Relaxed surfaces of Ca2SrO3 (P-3m1)

Miller indices refer to the conventional cell with roughly a = 3.5 Å, c = 8.5 Å. A slab's termination, or an adsorbate's site, needn't be the most stable one. Unless it was free, the lattice is the bulk crystal's, which may come from another functional.

A (10-12) slab (10 Ca, 15 O and 5 Sr atoms), relaxed in r2SCAN:
30
Lattice="3.4743 0 0 0 10.4431 0 0 0 25.3685" pbc="T T F"
O 1.737 5.143 7.75
Sr 0 7.014 7.662
Ca 0 3.423 7.829
Ca 0 0.05 7.896
O 1.737 1.736 7.89
O 1.737 8.828 7.859
O 0 0.011 10.242
Ca 1.737 1.711 10.229
O 0 3.406 10.168
Sr 1.737 5.267 10.201
O 0 7.088 10.214
Ca 1.737 8.752 10.238
O 1.737 1.661 12.636
Sr 0 3.508 12.684
O 1.737 5.355 12.733
Ca 0 7.044 12.709
O 1.737 8.729 12.684
Ca 0 10.415 12.659
Ca 1.737 5.305 15.139
O 0 7.005 15.127
Ca 1.737 8.707 15.131
Sr 1.737 1.748 15.168
O 0 3.609 15.2
O 0 10.371 15.154
Ca 0 3.593 17.54
O 1.737 5.28 17.479
Ca 0 6.966 17.472
O 1.737 8.631 17.509
O 1.737 1.873 17.619
Sr 0 0.002 17.707
